Relaxed crystal structures

YRu3B2 (P6/mmm), relaxed in PBE:
{"group": "P6/mmm", "cell": {"a": 5.506, "c": 3.024}, "sites": [["Y", "1a", 0, 0, 0], ["B", "2c", "1/3", "2/3", 0], ["Ru", "3g", 0.5, 0, 0.5]]}

YRe4B4 (P42/n), relaxed in PBE:
{"group": "P4_2/n", "origin": 2, "cell": {"a": 7.395, "c": 4.263}, "sites": [["Y", "2a", 0.25, 0.25, 0.25], ["Re", "8g", 0.6224, 0.1171, 0.1128], ["B", "8g", 0.5658, 0.0745, 0.6161]]}

YReB4 (Cmmm), relaxed in PBE:
{"group": "Cmmm", "cell": {"a": 7.357, "b": 9.402, "c": 3.602}, "sites": [["Y", "4i", 0, 0.3005, 0], ["Re", "4g", 0.1747, 0, 0], ["B", "4h", 0.375, 0, 0.5], ["B", "4j", 0, 0.0919, 0.5], ["B", "8q", 0.2229, 0.1571, 0.5]]}

YRe2B6 (Immm), relaxed in PBE:
{"group": "Immm", "cell": {"a": 3.105, "b": 6.8, "c": 8.627}, "sites": [["Y", "2a", 0, 0, 0], ["Re", "4j", 0.5, 0, 0.3407], ["B", "4h", 0, 0.1629, 0.5], ["B", "8l", 0, 0.2457, 0.3106]]}

YW2B6 (Immm), relaxed in PBE:
{"group": "Immm", "cell": {"a": 3.125, "b": 7.026, "c": 8.559}, "sites": [["Y", "2a", 0, 0, 0], ["W", "4j", 0.5, 0, 0.3471], ["B", "4h", 0, 0.1747, 0.5], ["B", "8l", 0, 0.2418, 0.3066]]}

YCo4B4 (P42/nmc), relaxed in PBE:
{"group": "P4_2/nmc", "origin": 1, "cell": {"a": 5.005, "c": 6.978}, "sites": [["Y", "2b", 0, 0, 0.5], ["Co", "8g", 0, 0.2463, 0.1361], ["B", "8g", 0, 0.3247, 0.8402]]}

YOs4B4 (P42/nmc), relaxed in PBE:
{"group": "P4_2/nmc", "origin": 1, "cell": {"a": 5.394, "c": 7.424}, "sites": [["Y", "2b", 0, 0, 0.5], ["Os", "8g", 0, 0.2455, 0.1374], ["B", "8g", 0, 0.3265, 0.8473]]}

YTaOs4 (F-43m), relaxed in PBE:
{"group": "F-43m", "cell": {"a": 7.426}, "sites": [["Y", "4a", 0, 0, 0], ["Ta", "4c", 0.25, 0.25, 0.25], ["Os", "16e", 0.6252, 0.6252, 0.6252]]}

YOs3B2 (P6/mmm), relaxed in PBE:
{"group": "P6/mmm", "cell": {"a": 5.554, "c": 3.031}, "sites": [["Y", "1a", 0, 0, 0], ["B", "2c", "1/3", "2/3", 0], ["Os", "3g", 0.5, 0, 0.5]]}

YRe2Os2B4 (P-4), relaxed in PBE:
{"group": "P-4", "cell": {"a": 7.51, "c": 4.094}, "sites": [["Y", "1a", 0, 0, 0], ["Y", "1d", 0.5, 0.5, 0.5], ["Re", "4h", 0.3892, 0.8575, 0.8783], ["Os", "4h", 0.1105, 0.646, 0.6255], ["B", "4h", 0.2846, 0.8342, 0.3821], ["B", "4h", 0.2107, 0.6673, 0.1216]]}

LuOs3B2 (P6/mmm), relaxed in PBE:
{"group": "P6/mmm", "cell": {"a": 5.526, "c": 3.019}, "sites": [["Lu", "1a", 0, 0, 0], ["B", "2c", "1/3", "2/3", 0], ["Os", "3g", 0.5, 0, 0.5]]}

YOs2IrB2 (Cmmm), relaxed in PBE:
{"group": "Cmmm", "cell": {"a": 5.598, "b": 9.58, "c": 3.021}, "sites": [["Y", "2a", 0, 0, 0], ["Ir", "2c", 0.5, 0, 0.5], ["Os", "4f", 0.25, 0.25, 0.5], ["B", "4i", 0, 0.3289, 0]]}
